Relaxed structures: amorphous SiO2/HfO2 with an oxide layer of 75% Pa and 25% Sc

Each slab has the added oxide between SiO2 below and HfO2 above. Learned potentials melted, quenched and relaxed it. DFT then relaxed only its middle, for up to 12 steps.

A slab (Hf24O114Pa6Sc2Si24), relaxed in r2SCAN:
170
Lattice="10.5 0 0 0 10.5 0 0 0 29" pbc="T T F"
O 7.251 0.693 5.084
O 0.292 7.362 5.115
O 4.544 0.043 5.168
O 1.915 9.595 5.239
O 9.718 9.804 5.2
O 3.735 7.748 5.309
O 0.119 4.393 5.532
O 5.562 2.706 5.557
Si 5.759 1.071 5.721
Si 0.486 8.895 5.684
Si 3.477 9.357 5.69
Si 8.717 0.44 5.816
O 9.642 1.796 5.814
O 4.323 5.068 5.814
Si 0.344 5.976 6.011
Si 3.5 6.407 6.271
Si 5.507 4.121 6.429
Si 10.071 3.192 6.526
O 1.92 6.02 6.489
O 6.832 5.11 6.561
O 9.479 6.137 6.941
O 5.866 0.78 7.317
O 8.721 3.647 7.291
O 0.529 8.757 7.318
O 3.595 9.379 7.318
O 8.28 10.356 7.287
Si 8.234 5.179 7.428
O 0.654 3.058 7.743
O 4.152 6.838 7.698
O 6.113 8.684 7.704
O 5.189 3.599 7.937
Si 6.819 10.139 7.97
Si 4.563 8.34 8.122
O 0.574 0.648 8.314
Si 0.458 9.596 8.69
Si 0.572 2.078 9.001
O 8.151 5.478 8.976
Si 4.871 4.327 9.394
O 9.573 9.111 9.43
O 3.279 4.663 9.521
O 6.953 10.439 9.545
O 5.767 5.677 9.746
O 4.482 8.446 9.735
O 1.649 9.276 9.719
O 9.835 2.587 9.973
O 1.65 2.172 10.241
Si 7.327 5.822 10.296
O 1.895 6.754 10.295
O 5.209 3.272 10.603
Si 2.361 5.271 10.714
O 8.075 7.22 10.769
Si 1.647 8.214 10.934
Si 9.141 8.466 10.86
Si 0.469 2.963 11.123
O 0.973 4.496 11.094
Si 6.935 10.477 11.155
Si 4.564 8.625 11.353
O 7.43 4.727 11.478
O 0.11 8.181 11.575
O 5.443 9.996 11.617
O 8.242 9.589 11.665
O 7.232 1.429 11.829
O 2.966 8.607 11.844
O 3.222 5.332 12.082
O 5.417 7.538 12.198
Pa 6.193 3.287 12.442
O 10.487 2.396 12.535
O 5.679 4.97 13.688
Pa 9.182 1.329 13.821
O 7.69 3.115 13.833
O 0.106 10.197 13.816
O 8.442 6.161 14.095
O 1.02 4.432 14.246
Pa 2.839 5.457 14.196
Pa 6.22 6.938 14.163
O 7.75 0.173 14.364
O 4.176 0.769 14.368
O 3.613 3.379 14.462
O 4.146 6.961 14.64
O 0.698 7.13 14.571
Si 9.676 6.699 15.005
O 1.615 1.8 15.129
Si 3.259 1.923 15.055
O 6.074 8.752 15.375
Sc 7.744 4.28 15.645
O 9.173 8.152 15.647
Pa 0.693 9.3 15.564
O 9.393 2.924 15.677
O 2.683 9.323 15.714
Hf 4.608 10.044 15.917
Pa 0.761 3.613 16.137
O 6.529 5.952 16.105
Sc 7.821 9.659 16.139
O 9.672 0.287 16.223
O 9.744 5.574 16.219
O 2.412 5.203 16.304
O 6.426 3.098 16.425
O 6.272 0.48 16.717
O 3.601 1.538 16.657
Si 6.45 1.893 17.466
O 0.906 2.024 17.923
O 0.94 7.234 17.932
O 4.443 7.208 17.915
O 4.141 9.858 17.948
O 8.069 4.626 18.008
O 1.002 9.958 17.99
O 4.424 4.732 18.122
O 7.931 7.148 18.097
O 8.28 9.744 18.096
O 7.936 1.892 18.223
O 0.836 4.648 18.19
Hf 6.156 5.996 18.157
Hf 2.652 0.704 18.329
Hf 2.755 6.059 18.274
Hf 9.678 0.699 18.393
Hf 9.669 6.105 18.371
O 5.499 2.104 18.771
O 2.79 2.249 19.621
Hf 4.44 3.508 19.643
Hf 8.097 3.458 19.614
Hf 0.978 8.581 19.598
Hf 4.517 8.642 19.556
Hf 7.841 8.563 19.64
Hf 0.993 3.312 19.663
O 9.767 2.239 19.84
O 6.131 7.339 19.752
O 2.724 7.495 19.776
O 9.738 7.504 19.855
O 6.281 4.569 20.009
O 2.672 4.777 20.031
O 9.656 4.779 20.068
O 6.203 9.842 20.101
O 2.679 10.046 20.063
O 9.852 10.059 20.078
O 0.976 3.583 21.736
O 4.476 3.581 21.734
O 7.973 3.584 21.737
O 0.977 8.834 21.733
O 4.474 8.83 21.735
O 7.973 8.833 21.732
O 0.976 0.86 21.929
O 4.475 0.857 21.929
O 7.974 0.859 21.928
O 0.974 6.108 21.927
O 4.475 6.106 21.929
O 7.974 6.108 21.928
Hf 2.723 4.992 22.217
Hf 6.223 4.992 22.22
Hf 9.724 4.994 22.22
Hf 2.724 10.243 22.22
Hf 6.224 10.243 22.219
Hf 9.725 10.246 22.216
Hf 0.976 2.329 23.32
Hf 4.476 2.328 23.318
Hf 7.975 2.328 23.319
Hf 0.976 7.579 23.316
Hf 4.475 7.576 23.318
Hf 7.975 7.579 23.316
O 2.725 1.179 23.747
O 6.225 1.179 23.745
O 9.725 1.18 23.744
O 2.725 3.62 23.691
O 6.222 3.619 23.692
O 9.724 3.622 23.693
O 2.724 6.428 23.742
O 6.225 6.428 23.745
O 9.725 6.431 23.744
O 2.724 8.869 23.692
O 6.225 8.87 23.691
O 9.724 8.872 23.685

A slab (Hf24O114Pa6Sc2Si24), relaxed in r2SCAN:
170
Lattice="10.5 0 0 0 10.5 0 0 0 29" pbc="T T F"
O 6.674 5.241 5.05
O 9.338 4.465 5.191
O 5.724 2.921 5.295
O 8.583 6.984 5.28
O 5.652 0.36 5.424
O 3.814 4.537 5.505
O 0.122 8.522 5.522
O 7.84 9.416 5.518
O 0.932 2.723 5.567
Si 5.435 4.437 5.749
Si 8.158 5.497 5.68
O 5.369 8.294 5.67
O 1.144 0.239 5.765
O 3.397 1.702 5.858
O 3.029 6.829 5.887
Si 9.041 8.372 5.936
Si 5.002 1.686 6.04
Si 0.051 3.935 6.145
Si 6.322 9.556 6.084
Si 1.845 1.586 6.267
O 1.177 5.092 6.367
O 2.973 9.179 6.412
Si 1.333 9.261 6.369
Si 2.759 5.348 6.468
Si 4.019 7.942 6.502
O 5.596 4.886 7.311
O 8.157 5.403 7.307
O 9.838 3.473 7.539
O 5.412 1.902 7.586
O 8.956 8.503 7.558
O 6.14 9.698 7.702
O 1.737 1.59 7.887
O 4.577 7.365 7.939
O 0.969 8.95 7.925
O 3.217 5.222 8.051
Si 8.679 4.283 8.358
Si 4.744 5.787 8.364
O 9.903 0.354 8.62
Si 9.995 9.21 8.57
O 7.448 3.324 8.816
Si 6.122 2.447 8.926
Si 0.88 1.006 9.156
Si 5.805 10.193 9.181
O 4.218 10.312 9.394
O 6.545 1.058 9.642
O 5.029 3.331 9.698
O 9.227 4.898 9.733
O 4.917 5.94 9.957
O 9.722 8.564 10.032
O 1.711 10.358 9.977
O 3.223 8.051 10.16
O 6.444 9.088 10.173
O 0.66 2.155 10.275
Si 3.116 9.671 10.417
O 2.758 3.646 10.972
Si 4.069 6.922 10.958
Si 4.327 3.255 11.159
Si 9.409 4.92 11.346
Si 1.347 3.033 11.462
Si 9.54 8.012 11.537
O 4.484 1.776 11.685
O 9.816 6.444 11.683
Si 6.47 8.666 11.693
O 0.232 4.132 11.823
O 5.306 7.542 11.925
O 3.471 9.843 11.973
O 3.127 6.285 12.075
O 7.962 8.123 12.056
O 5.136 4.234 12.2
O 8.143 4.358 12.208
O 10.499 8.785 12.574
O 1.632 2.265 12.878
O 6.243 9.678 12.95
Sc 4.633 0.484 13.075
Pa 6.548 4.226 13.726
Sc 3.649 7.018 13.776
O 5.734 2.274 14.088
O 5.482 6.03 14.298
O 8.192 6.133 14.305
O 2.515 8.671 14.295
Si 1.349 2.232 14.476
Pa 0.535 9.064 14.633
Pa 7.077 8.123 14.68
O 0.876 0.705 14.789
O 8.992 8.893 14.894
O 0.295 3.379 15.009
O 4.087 0.381 15.083
O 4.856 8.107 15.244
O 2.669 2.68 15.367
O 7.978 3.75 15.492
Pa 9.526 5.071 15.547
O 2.975 6.157 15.513
O 0.302 6.789 15.572
Hf 4.729 2.172 15.858
O 5.273 4.13 16.004
O 6.851 9.725 16.011
Hf 3.581 9.299 16.206
Hf 4.844 6.042 16.377
O 6.864 6.917 16.446
O 1.606 8.777 16.702
O 6.25 1.77 17.145
Hf 1.741 6.723 17.14
O 0.48 4.919 17.38
Pa 1.843 3.152 17.613
O 3.688 7.589 17.589
O 0.731 1.548 17.691
O 3.627 1.967 17.657
O 3.112 5.007 17.843
O 4.654 9.985 17.806
O 8.475 5.042 17.856
O 8.698 8.464 17.967
Pa 7.119 10.288 18.006
O 8.572 1.599 18.069
Hf 7.347 3.228 18.168
O 5.743 5.701 18.342
Hf 7.424 6.884 18.38
O 0.606 6.887 18.978
O 6.249 8.32 19.116
O 5.711 3.28 19.31
Hf 10.079 1.362 19.438
Hf 4.47 1.453 19.437
Hf 9.952 5.013 19.407
Hf 4.299 8.543 19.384
O 0.549 3.325 19.494
Hf 4.335 4.863 19.515
Hf 10.037 8.612 19.531
O 0.655 10.17 19.477
O 6.231 0.589 19.617
O 3.229 3.177 19.932
O 8.492 3.448 19.893
O 8.671 10.236 19.944
O 3.534 6.732 20.015
O 8.656 6.679 19.991
O 3.424 10.267 20.016
O 4.542 1.506 21.605
O 9.794 1.514 21.609
O 4.536 5.009 21.6
O 9.787 5.023 21.606
O 4.544 8.504 21.608
O 9.796 8.528 21.617
O 2.013 1.512 21.801
O 7.263 1.513 21.805
O 2.007 5.012 21.793
O 7.259 5.018 21.799
O 2.014 8.515 21.804
O 7.266 8.517 21.812
Hf 3.123 3.263 22.082
Hf 8.373 3.267 22.086
Hf 3.127 6.761 22.083
Hf 8.377 6.767 22.096
Hf 3.129 10.262 22.088
Hf 8.382 10.267 22.1
Hf 0.54 1.516 23.194
Hf 5.789 1.51 23.193
Hf 0.539 5.015 23.189
Hf 5.785 5.011 23.188
Hf 0.545 8.517 23.199
Hf 5.79 8.509 23.196
O 1.683 3.266 23.611
O 4.488 3.262 23.558
O 6.93 3.263 23.611
O 9.739 3.274 23.56
O 1.689 6.761 23.61
O 4.492 6.754 23.561
O 6.935 6.76 23.62
O 9.746 6.771 23.569
O 1.688 10.267 23.617
O 4.493 10.258 23.566
O 6.935 10.263 23.622
O 9.745 10.275 23.58

A slab (Hf24O114Pa6Sc2Si24), relaxed in r2SCAN:
170
Lattice="10.5 0 0 0 10.5 0 0 0 30" pbc="T T F"
O 9.456 5.36 5.49
O 6.75 5.894 5.512
O 4.896 7.964 5.486
O 4.37 0.25 5.787
O 0.571 7.324 5.787
O 1.628 4.806 5.873
O 4.18 5.397 5.944
O 2.514 9.02 5.888
Si 5.356 6.507 6.105
O 3.513 2.834 6.231
Si 0.357 5.767 6.226
Si 4.083 9.208 6.21
O 0.042 10.028 6.24
O 6.089 2.103 6.253
Si 8.049 5.33 6.317
Si 1.043 8.726 6.447
Si 3.06 4.377 6.545
Si 4.574 1.642 6.604
O 7.927 3.803 6.825
O 8.487 1.21 7.022
Si 7.349 2.369 7.234
Si 9.803 0.37 7.444
O 8.207 6.273 7.637
O 5.62 6.753 7.688
O 0.142 5.611 7.846
O 4.476 9.098 7.791
O 1.114 8.47 8.039
O 0.369 1.413 8.149
O 4.504 1.344 8.209
O 2.906 4.525 8.168
Si 4.758 7.742 8.625
O 9.441 9.755 8.573
O 6.78 2.412 8.77
Si 9.351 6.058 8.751
O 3.315 7.041 8.792
Si 0.017 8.71 9.197
Si 5.489 1.694 9.426
Si 2.889 5.593 9.39
O 9.626 7.427 9.553
Si 0.61 1.674 9.736
O 9.389 4.907 9.903
O 1.962 0.848 10.023
O 0.903 3.207 10.063
O 5.467 7.906 10.056
O 5.899 0.395 10.284
O 1.497 5.655 10.258
O 4.077 5.146 10.362
O 4.845 2.701 10.489
Si 0.322 4.586 10.649
O 0.779 9.118 10.6
O 9.88 1.202 10.704
O 3.425 9.294 10.742
Si 2.071 10.094 11.033
Si 4.848 4.086 11.277
Si 4.601 8.36 11.37
O 6.333 4.728 11.542
Si 6.161 0.263 11.883
O 8.501 6.478 11.985
O 7.676 0.741 12.137
Si 9.29 0.914 12.209
O 3.958 7.183 12.22
O 0.085 4.486 12.257
O 5.641 9.263 12.268
O 2.197 0.279 12.498
Si 7.373 5.483 12.564
O 4.081 3.889 12.703
O 5.176 1.164 12.815
O 9.922 10.066 12.813
Pa 9.576 7.958 13.15
O 9.667 2.175 13.153
Si 9.696 3.77 13.449
O 8.148 4.301 13.383
O 7.776 8.757 13.415
Sc 4.503 5.861 13.561
O 6.433 6.349 13.552
Pa 3.364 1.686 13.713
O 1.051 7.764 13.798
O 2.075 2.807 14.692
O 10.186 4.139 14.942
O 4.459 7.411 14.928
O 8.814 6.901 15.044
O 5.082 4.72 15.221
Pa 6.637 8.399 15.163
O 2.985 10.393 15.175
Pa 2.283 8.212 15.449
O 4.683 2.058 15.616
O 2.494 6.147 15.917
O 8.293 9.528 15.973
O 5.605 9.85 16.109
Si 5.296 3.448 16.204
O 0.165 1.387 16.486
O 6.519 6.679 16.518
Pa 8.325 5.382 16.551
Pa 1.003 3.229 16.696
O 6.837 3.313 16.706
Hf 4.418 6.177 16.716
O 0.6 8.782 16.775
Hf 3.985 0.368 16.934
O 3.65 8.266 17.114
Hf 9.606 10.326 17.109
O 2.71 2.037 17.381
O 9.549 3.84 17.408
O 4.368 4.119 17.421
O 9.335 6.467 18.132
O 8.499 1.159 18.364
O 2.772 10.209 18.41
O 5.146 1.227 18.473
O 7.338 5.046 18.509
O 1.964 6.604 18.596
O 4.802 6.599 18.65
Sc 0.268 7.764 18.654
Hf 7.463 2.923 18.829
O 1.705 3.839 18.829
O 9.622 9.407 18.916
Hf 3.724 2.874 19.058
Hf 3.323 8.106 19.163
O 5.679 3.524 19.638
Hf 8.712 5.599 20.036
O 1.496 8.705 20.014
O 8.812 3.678 20.053
O 7.052 9.542 20.078
Hf 5.51 0.195 20.25
Hf 8.7 0.191 20.179
Hf 1.9 5.378 20.176
Hf 5.324 5.447 20.208
Hf 1.921 0.103 20.261
O 3.571 4.287 20.472
O 4.049 9.392 20.469
O 0.156 1.009 20.604
O 3.493 1.494 20.619
O 7.146 1.565 20.645
O 0.065 6.392 20.563
O 7.04 6.455 20.745
O 3.524 6.707 20.749
O 1.847 0.213 22.354
O 5.357 0.213 22.355
O 8.848 0.211 22.358
O 1.847 5.463 22.354
O 5.354 5.464 22.356
O 8.848 5.46 22.358
O 1.847 2.736 22.547
O 5.349 2.738 22.549
O 1.849 7.988 22.546
O 5.351 7.988 22.55
O 8.846 2.736 22.554
O 8.849 7.987 22.552
Hf 0.096 1.621 22.841
Hf 3.599 1.624 22.838
Hf 7.098 1.62 22.843
Hf 0.098 6.872 22.84
Hf 3.6 6.874 22.838
Hf 7.1 6.871 22.842
Hf 1.848 4.208 23.936
Hf 5.349 4.207 23.938
Hf 8.848 4.207 23.941
Hf 1.85 9.457 23.936
Hf 5.352 9.457 23.939
Hf 8.851 9.456 23.941
O 0.099 0.249 24.313
O 3.6 0.25 24.306
O 7.099 0.247 24.317
O 0.097 5.5 24.312
O 3.598 5.5 24.308
O 7.098 5.498 24.315
O 0.099 3.059 24.365
O 3.597 3.06 24.362
O 7.096 3.057 24.368
O 0.102 8.309 24.364
O 3.6 8.31 24.363
O 7.1 8.306 24.367

A slab (Hf24O114Pa6Sc2Si24), relaxed in r2SCAN:
170
Lattice="10.5 0 0 0 10.5 0 0 0 29" pbc="T T F"
O 3.771 7.743 5.001
O 9.585 5.311 5.104
O 9.465 2.635 5.227
O 9.933 0.17 5.279
O 1.26 6.575 5.278
O 5.697 9.625 5.281
O 1.648 9.165 5.379
O 7.476 1.032 5.642
Si 2.315 7.725 5.697
O 9.752 8.157 5.657
Si 10.224 6.617 5.842
O 6.062 6.858 5.772
Si 5.131 8.196 5.788
Si 9.016 1.282 5.995
O 4.958 1.707 5.978
Si 9.757 3.975 6.032
Si 0.182 9.459 5.995
Si 6.038 0.501 6.104
O 5.662 4.224 6.346
O 0.708 3.971 6.75
Si 4.71 3.021 6.916
O 3.136 3.356 6.944
Si 5.891 5.716 6.946
O 8.655 4.036 7.221
O 2.402 7.455 7.307
O 9.818 6.382 7.414
O 4.741 8.423 7.359
O 9.345 1.273 7.616
O 0.458 9.829 7.571
O 6.136 0.165 7.664
Si 1.774 3.389 7.815
O 4.539 5.926 7.838
O 7.151 5.95 7.935
Si 8.667 5.42 8.055
Si 3.788 7.325 8.114
O 1.317 1.88 8.245
Si 0.189 0.711 8.404
O 5.104 2.772 8.46
Si 5.468 1.127 8.871
O 1.869 4.444 9.014
O 4.184 0.241 9.358
O 9.114 5.457 9.61
O 3.685 7.974 9.584
O 10.405 0.211 9.939
O 9.938 8.084 9.871
O 6.455 1.395 10.15
Si 4.271 9.35 10.258
Si 2.015 4.918 10.536
Si 9.892 6.58 10.467
O 5.873 9.226 10.531
O 0.906 6.048 10.813
Si 9.907 9.421 10.843
O 3.525 5.392 10.995
O 4.808 3.09 11.231
O 7.537 3.621 11.192
Si 6.326 2.569 11.251
O 8.359 9.636 11.329
O 2.095 3.58 11.507
O 3.48 9.526 11.626
Si 6.876 9.181 11.79
Si 3.666 4.006 11.898
O 9.259 6.706 11.95
O 0.304 9.066 12.179
O 6.75 7.644 12.286
O 6.594 2.103 12.84
O 9.603 1.872 13.122
O 6.399 10.063 13.088
Pa 8.448 3.693 13.159
Sc 2.991 10.084 13.353
O 1.714 1.133 13.451
O 3.827 4.092 13.485
O 10.231 4.927 13.528
O 7.172 5.337 13.541
O 2.278 6.684 13.5
Pa 0.099 7.242 13.527
O 4.332 1.078 13.741
Si 7.006 6.94 13.703
Si 5.942 0.936 13.836
Si 0.24 1.315 14.128
O 8.258 7.67 14.505
Sc 2.821 2.5 14.733
O 5.798 7.16 14.782
Pa 3.597 6.041 14.942
O 3.114 8.82 14.966
O 10.335 0.075 15.086
O 0.676 2.515 15.177
O 6.479 1.207 15.323
O 8.633 3.635 15.264
O 0.379 6.653 15.364
Hf 0.134 4.484 15.49
O 2.224 4.453 15.474
O 5.011 4.625 15.78
O 3.045 1.002 16.063
Hf 7.237 7.983 16.381
O 5.632 9.406 16.533
O 8.299 5.919 16.599
O 8.162 9.845 16.779
Pa 6.734 4.59 16.889
Pa 3.41 9.657 16.858
O 3.285 6.601 17.063
Pa 10.046 0.395 17.276
Hf 6.516 0.642 17.306
O 0.231 4.94 17.363
O 6.004 6.665 17.414
O 5.952 2.682 17.665
O 1.329 9.674 17.725
O 8.27 1.603 18.019
O 0.6 1.93 18.037
O 8.277 7.722 18.181
O 0.709 7.252 18.313
O 4.479 0.756 18.373
Hf 2.001 5.684 18.36
Hf 9.496 6.049 18.546
O 2.741 3.789 18.571
O 4.321 8.622 18.672
O 8.101 4.504 18.833
O 5.244 4.722 18.994
Hf 4.904 6.707 19.105
Hf 4.496 2.872 19.219
O 6.599 10.041 19.313
O 9.754 9.86 19.38
Hf 8.025 2.737 19.69
Hf 1.143 2.962 19.699
O 0.473 4.834 19.693
Hf 0.897 8.723 19.664
Hf 8.009 8.758 19.825
O 2.934 6.617 19.937
Hf 4.456 10.055 20.04
O 2.566 9.739 20.167
O 2.913 1.963 20.278
O 6.205 2.068 20.256
O 9.8 2.127 20.292
O 6.396 7.34 20.251
O 9.694 7.333 20.283
O 1.056 3.236 21.872
O 4.562 3.235 21.865
O 8.06 3.237 21.868
O 1.061 8.487 21.882
O 4.563 8.488 21.882
O 8.065 8.49 21.883
O 1.06 0.71 22.069
O 4.561 0.708 22.068
O 8.061 0.709 22.076
O 1.062 5.961 22.069
O 4.562 5.962 22.065
O 8.062 5.964 22.07
Hf 2.811 1.826 22.352
Hf 6.311 1.824 22.354
Hf 9.81 1.827 22.358
Hf 2.812 7.078 22.363
Hf 6.312 7.079 22.362
Hf 9.812 7.08 22.364
Hf 1.061 4.49 23.456
Hf 4.561 4.489 23.45
Hf 8.059 4.488 23.454
Hf 1.061 9.743 23.464
Hf 4.56 9.743 23.465
Hf 8.061 9.741 23.468
O 2.812 3.197 23.821
O 6.31 3.195 23.823
O 9.807 3.196 23.829
O 2.811 8.449 23.836
O 6.312 8.447 23.838
O 9.814 8.449 23.839
O 2.811 0.393 23.886
O 6.308 0.39 23.89
O 9.812 0.392 23.89
O 2.813 5.637 23.883
O 6.309 5.636 23.883
O 9.811 5.637 23.884

A slab (Hf24O114Pa6Sc2Si24), relaxed in r2SCAN:
170
Lattice="10.5 0 0 0 10.5 0 0 0 30" pbc="T T F"
O 0.125 0.099 5.442
O 0.422 7.996 5.5
O 2.744 9.601 5.649
O 8.546 9.056 5.746
O 8.246 1.367 5.867
Si 1.164 9.407 5.908
O 8.871 6.288 6.009
Si 9.131 0.048 6.149
O 7.656 3.997 6.051
Si 9.46 7.758 6.229
O 4.395 0.877 6.599
O 6.388 6.367 6.586
O 4.925 8.612 6.664
Si 7.702 5.45 6.785
Si 3.871 9.848 6.834
Si 7.792 2.586 6.856
O 3.899 6.18 7.306
Si 5.206 7.167 7.347
O 3.931 3.467 7.41
O 6.352 2.299 7.51
O 1.158 9.436 7.519
Si 4.771 2.083 7.642
O 9.299 10.493 7.778
O 9.624 7.905 7.865
O 8.867 2.793 8.067
Si 3.706 4.853 8.242
Si 10.282 9.322 8.326
O 7.91 5.144 8.391
O 3.472 9.816 8.422
O 2.251 5.004 8.941
O 5.641 7.363 8.912
O 4.45 1.598 9.155
Si 8.786 3.986 9.178
O 10.271 4.497 9.398
O 4.858 4.908 9.398
Si 4.267 0.066 9.645
O 10.366 9.558 9.907
O 5.777 10.013 9.934
Si 1.172 4.796 10.107
Si 5.479 6.237 10.101
O 8.044 3.572 10.541
O 1.594 3.53 10.998
O 6.806 5.857 10.957
O 0.937 6.11 11.033
O 3.583 0.047 11.133
O 4.402 6.82 11.162
Si 9.508 9.368 11.261
O 8.026 10.026 11.277
Si 6.422 9.99 11.425
O 9.359 7.791 11.471
Si 7.71 4.692 11.671
Si 10.22 6.542 12.019
O 9.131 5.361 12.112
O 3.669 2.415 12.175
O 5.817 8.741 12.242
O 5.857 0.842 12.261
Si 4.17 0.906 12.422
Si 2.155 2.964 12.391
O 10.419 10.003 12.45
Si 4.644 7.643 12.538
O 1.21 1.733 12.866
O 6.995 4.082 12.976
O 3.21 8.29 12.967
O 9.085 1.71 13.339
Si 10.441 0.877 13.366
O 0.412 7.058 13.413
O 2.225 4.087 13.522
O 5.229 6.698 13.712
O 3.771 0.445 13.905
Sc 7.289 1.578 14.112
O 7.349 10.183 14.329
Pa 1.65 8.43 14.379
O 8.945 4.857 14.719
Pa 6.783 5.551 14.715
O 0.274 0.192 14.826
O 5.083 4.259 14.974
O 7.533 7.602 15.006
O 2.873 6.785 15.164
Pa 3.087 4.524 15.431
Si 7.058 9.08 15.464
O 2.888 9.117 15.835
Sc 4.12 0.399 15.877
O 5.837 1.617 15.872
O 1.065 4.877 15.879
O 5.463 9.109 15.949
O 8.444 1.826 16.03
Pa 9.762 4.02 16.333
O 10.472 8.581 16.263
O 7.372 4.219 16.507
O 3.051 2.765 16.611
Hf 4.173 7.531 16.576
Hf 9.812 0.3 16.655
O 5.859 6.334 16.664
O 7.9 9.626 16.789
O 0.33 2.1 16.856
O 9.274 6.165 17.155
Si 10.068 7.552 17.421
O 2.95 0.378 17.538
Pa 6.896 2.279 17.536
O 3.332 5.776 17.458
Hf 1.939 2.113 18.207
O 0.507 0.104 18.346
O 0.573 4.255 18.4
Pa 7.213 5.766 18.438
O 0.912 7.375 18.406
O 5.915 0.534 18.515
O 5.826 3.973 18.493
O 3.685 8.192 18.458
O 8.572 0.758 18.562
O 8.509 3.84 18.571
O 9.055 8.143 18.588
O 6.36 7.757 18.674
Hf 7.364 9.516 18.935
Hf 2.015 5.527 18.967
Hf 2.193 9.575 19.011
O 2.956 3.674 19.308
O 2.818 0.956 19.818
O 0.558 2.284 19.969
Hf 9.842 3.959 20.124
Hf 4.73 0.546 20.244
Hf 9.88 0.661 20.175
Hf 4.681 4.175 20.165
O 5.851 5.868 20.207
Hf 4.802 7.686 20.177
Hf 10.102 7.564 20.318
O 8.543 5.909 20.362
O 0.664 9.287 20.438
O 0.592 5.793 20.498
O 3.337 5.979 20.543
O 5.914 9.384 20.484
O 5.306 2.363 20.585
O 8.539 9.423 20.646
O 3.369 9.21 20.692
O 8.652 2.321 20.758
O 4.418 0.591 22.305
O 9.671 0.592 22.317
O 4.418 4.098 22.31
O 9.67 4.095 22.318
O 4.418 7.591 22.307
O 9.671 7.589 22.317
O 1.891 0.591 22.503
O 7.143 0.592 22.507
O 1.889 4.095 22.498
O 7.144 4.093 22.507
O 1.888 7.589 22.503
O 7.142 7.593 22.51
Hf 3.008 2.344 22.785
Hf 8.261 2.342 22.798
Hf 3.009 5.842 22.79
Hf 8.261 5.844 22.801
Hf 3.006 9.34 22.787
Hf 8.258 9.343 22.799
Hf 0.426 0.591 23.898
Hf 5.669 0.591 23.892
Hf 0.426 4.091 23.899
Hf 5.672 4.093 23.895
Hf 0.424 7.59 23.901
Hf 5.668 7.592 23.896
O 1.573 2.345 24.314
O 4.376 2.343 24.259
O 6.817 2.342 24.319
O 9.63 2.342 24.272
O 1.573 5.837 24.321
O 6.816 5.841 24.323
O 9.628 5.848 24.278
O 4.374 5.851 24.268
O 1.574 9.339 24.32
O 4.375 9.344 24.26
O 6.817 9.343 24.323
O 9.631 9.344 24.271
